Relaxed structures: P63/mmc PtSb(10-10) on P-3m1 TiTe2(0001)

6 cells of PtSb(10-10) on 11 of TiTe2(0001), with [2-423] along [5-4-10]; the film is strained by +0.3% and −1.4% in the plane and +0.6% along its normal. The learned potential PET-MAD placed the film on the substrate, for up to three pairs of terminations. DFT then relaxed up to 6 Å on each side of the interface, with the rest of the substrate held and the rest of the film rigid, and the same atoms of each slab alone.

The interface (48 Pt, 48 Sb, 44 Te and 22 Ti atoms), relaxed in r2SCAN+rVV10:
162
Lattice="-1.8912 9.8268 0 -13.2381 -3.2756 0 0 0 40.32" pbc="T T F"
Te -11.353 -2.188 7.244
Te -13.245 1.087 7.244
Te -9.462 1.087 7.244
Te -5.68 1.087 7.244
Te -1.898 1.087 7.244
Te -11.353 4.363 7.244
Te -7.571 4.363 7.244
Te -3.789 4.363 7.244
Te -9.462 7.639 7.244
Te -5.68 7.639 7.244
Te -1.898 7.639 7.244
Ti -11.358 -0.014 8.961
Ti -7.576 -0.014 8.961
Ti -3.793 -0.014 8.961
Ti -13.249 3.262 8.961
Ti -9.467 3.262 8.961
Ti -5.684 3.262 8.961
Ti -1.902 3.262 8.961
Ti -11.358 6.538 8.961
Ti -7.576 6.538 8.961
Ti -3.793 6.538 8.961
Ti -1.902 9.813 8.961
Te -13.246 -1.093 10.669
Te -9.463 -1.093 10.669
Te -5.681 -1.093 10.669
Te -11.354 2.182 10.669
Te -7.572 2.182 10.669
Te -3.79 2.182 10.669
Te -13.246 5.458 10.669
Te -9.463 5.458 10.669
Te -5.681 5.458 10.669
Te -1.899 5.458 10.669
Te -3.79 8.733 10.669
Te -11.382 -2.21 13.823
Te -13.267 1.085 13.842
Te -9.482 1.063 13.817
Te -5.711 1.091 13.836
Te -1.92 1.091 13.843
Te -11.374 4.357 13.835
Te -7.588 4.351 13.822
Te -3.828 4.365 13.838
Te -9.484 7.636 13.832
Te -5.7 7.639 13.833
Te -1.936 7.63 13.833
Ti -11.362 -0.058 15.501
Ti -7.596 -0.008 15.525
Ti -3.814 0.008 15.501
Ti -9.465 3.225 15.487
Ti -13.271 3.293 15.507
Ti -5.717 3.263 15.538
Ti -1.93 3.298 15.506
Ti -7.581 6.529 15.491
Ti -3.828 6.528 15.537
Ti -11.373 6.554 15.513
Ti -1.924 9.785 15.523
Te -13.283 -1.111 17.184
Te -9.477 -1.115 17.24
Te -5.707 -1.111 17.194
Te -11.384 2.148 17.16
Te -7.601 2.162 17.248
Te -3.818 2.183 17.214
Te -13.258 5.449 17.231
Te -9.487 5.423 17.168
Te -5.722 5.449 17.246
Te -1.921 5.462 17.223
Te -3.833 8.727 17.222
Sb -11.81 -0.962 20.117
Sb -5.242 0.68 20.096
Sb -10.239 2.876 20.118
Sb -3.662 4.487 20.094
Sb -8.691 6.701 20.108
Sb -2.062 8.307 20.106
Pt -7.257 -0.672 21.33
Pt -9.771 0.445 21.311
Pt -0.633 0.94 21.298
Pt -12.297 1.491 21.31
Pt -3.177 2.021 21.308
Pt -5.68 3.141 21.315
Pt -8.194 4.269 21.318
Pt -10.724 5.325 21.326
Pt -1.603 5.839 21.299
Pt -13.252 6.416 21.302
Pt -4.101 6.95 21.3
Pt -6.63 8.059 21.318
Sb -1.114 3.39 22.342
Sb -12.786 3.948 22.343
Sb -9.316 -2.038 22.358
Sb -2.677 -0.424 22.354
Sb -7.729 1.792 22.369
Sb -6.143 5.601 22.368
Sb -12.616 -2.885 23.628
Sb -5.999 -1.241 23.632
Sb -11.045 0.94 23.631
Sb -4.419 2.578 23.627
Sb -9.47 4.764 23.633
Sb -2.841 6.396 23.625
Pt -10.563 -1.511 24.815
Pt -13.101 -0.433 24.808
Pt -3.941 0.13 24.809
Pt -6.478 1.211 24.812
Pt -8.989 2.311 24.816
Pt -11.525 3.391 24.809
Pt -2.363 3.95 24.806
Pt -14.027 4.494 24.81
Pt -4.901 5.029 24.809
Pt -7.411 6.134 24.814
Pt -9.947 7.215 24.811
Pt -3.328 8.847 24.807
Sb -8.52 -0.152 26.002
Sb -1.901 1.485 26.002
Sb -13.563 2.031 26.002
Sb -6.944 3.669 26.002
Sb -11.987 5.853 26.002
Sb -5.368 7.491 26.002
Sb -11.829 -0.971 27.191
Sb -5.21 0.667 27.191
Sb -10.254 2.85 27.191
Sb -3.634 4.488 27.191
Sb -8.678 6.672 27.191
Sb -2.058 8.31 27.191
Pt -7.257 -0.703 28.392
Pt -9.783 0.398 28.396
Pt -0.638 0.935 28.392
Pt -12.3 1.48 28.392
Pt -3.163 2.035 28.396
Pt -5.681 3.118 28.392
Pt -8.207 4.219 28.396
Pt -10.724 5.302 28.392
Pt -1.588 5.857 28.396
Pt -13.25 6.403 28.396
Pt -4.105 6.94 28.392
Pt -6.631 8.041 28.396
Sb -9.308 -2.064 29.576
Sb -2.689 -0.427 29.576
Sb -7.732 1.757 29.576
Sb -1.113 3.395 29.576
Sb -12.775 3.941 29.576
Sb -6.156 5.579 29.576
Sb -12.617 -2.887 30.84
Sb -5.998 -1.249 30.84
Sb -11.041 0.935 30.84
Sb -4.422 2.572 30.84
Sb -9.465 4.756 30.84
Sb -2.846 6.394 30.84
Pt -10.556 -1.518 31.909
Pt -13.102 -0.439 31.904
Pt -3.937 0.119 31.909
Pt -6.483 1.199 31.904
Pt -8.98 2.303 31.909
Pt -11.526 3.383 31.904
Pt -2.361 3.941 31.909
Pt -14.023 4.487 31.909
Pt -4.907 5.021 31.904
Pt -7.404 6.125 31.909
Pt -9.95 7.204 31.904
Pt -3.331 8.842 31.904
Sb -8.518 -0.158 33.139
Sb -1.899 1.48 33.139
Sb -13.561 2.026 33.139
Sb -6.942 3.664 33.139
Sb -11.985 5.847 33.139
Sb -5.366 7.485 33.139

The strained slab of P63/mmc PtSb(10-10) alone (48 Pt and 48 Sb atoms), relaxed in r2SCAN+rVV10:
96
Lattice="-1.8912 9.8268 0 -13.2381 -3.2756 0 0 0 26.88" pbc="T T F"
Sb -11.85 -0.978 6.951
Sb -5.231 0.66 6.951
Sb -10.274 2.844 6.951
Sb -3.654 4.482 6.951
Sb -8.698 6.665 6.951
Sb -2.078 8.303 6.951
Pt -7.269 -0.706 8.16
Pt -9.811 0.388 8.16
Pt -0.649 0.932 8.16
Pt -12.312 1.477 8.16
Pt -3.192 2.026 8.16
Pt -5.693 3.116 8.16
Pt -8.235 4.21 8.16
Pt -10.736 5.299 8.16
Pt -1.616 5.847 8.16
Pt -13.278 6.392 8.16
Pt -4.117 6.938 8.16
Pt -6.659 8.031 8.16
Sb -9.328 -2.07 9.197
Sb -2.709 -0.431 9.198
Sb -7.752 1.752 9.197
Sb -1.133 3.39 9.198
Sb -12.795 3.935 9.198
Sb -6.176 5.574 9.197
Sb -12.637 -2.888 10.485
Sb -6.018 -1.25 10.485
Sb -11.061 0.934 10.485
Sb -4.442 2.571 10.485
Sb -9.485 4.755 10.485
Sb -2.866 6.393 10.485
Pt -10.578 -1.516 11.658
Pt -13.12 -0.438 11.658
Pt -3.959 0.122 11.658
Pt -6.501 1.2 11.658
Pt -9.002 2.306 11.658
Pt -11.544 3.383 11.658
Pt -2.383 3.944 11.659
Pt -14.045 4.489 11.659
Pt -4.925 5.021 11.658
Pt -7.426 6.127 11.658
Pt -9.968 7.205 11.658
Pt -3.349 8.843 11.658
Sb -8.54 -0.158 12.847
Sb -1.921 1.48 12.847
Sb -13.583 2.026 12.847
Sb -6.964 3.664 12.847
Sb -12.007 5.847 12.847
Sb -5.388 7.485 12.847
Sb -11.849 -0.977 14.036
Sb -5.23 0.661 14.036
Sb -10.273 2.845 14.036
Sb -3.654 4.482 14.036
Sb -8.697 6.666 14.036
Sb -2.078 8.304 14.036
Pt -7.277 -0.709 15.238
Pt -9.802 0.392 15.241
Pt -0.658 0.929 15.238
Pt -12.32 1.475 15.238
Pt -3.183 2.03 15.241
Pt -5.701 3.113 15.238
Pt -8.226 4.213 15.241
Pt -10.744 5.296 15.238
Pt -1.607 5.851 15.241
Pt -13.269 6.397 15.241
Pt -4.125 6.934 15.238
Pt -6.65 8.035 15.241
Sb -9.328 -2.07 16.422
Sb -2.709 -0.432 16.422
Sb -7.752 1.752 16.422
Sb -1.133 3.389 16.422
Sb -12.795 3.935 16.422
Sb -6.176 5.573 16.422
Sb -12.636 -2.893 17.686
Sb -6.017 -1.255 17.686
Sb -11.06 0.929 17.686
Sb -4.441 2.567 17.686
Sb -9.485 4.75 17.686
Sb -2.865 6.388 17.686
Pt -13.122 -0.444 18.75
Pt -6.503 1.194 18.75
Pt -11.546 3.377 18.75
Pt -4.927 5.015 18.75
Pt -9.97 7.199 18.75
Pt -3.351 8.837 18.75
Pt -10.576 -1.524 18.754
Pt -3.957 0.114 18.754
Pt -9 2.297 18.754
Pt -2.381 3.935 18.754
Pt -14.043 4.481 18.754
Pt -7.424 6.119 18.754
Sb -8.538 -0.163 19.985
Sb -1.919 1.474 19.985
Sb -13.581 2.02 19.985
Sb -6.962 3.658 19.985
Sb -12.005 5.842 19.985
Sb -5.386 7.48 19.985
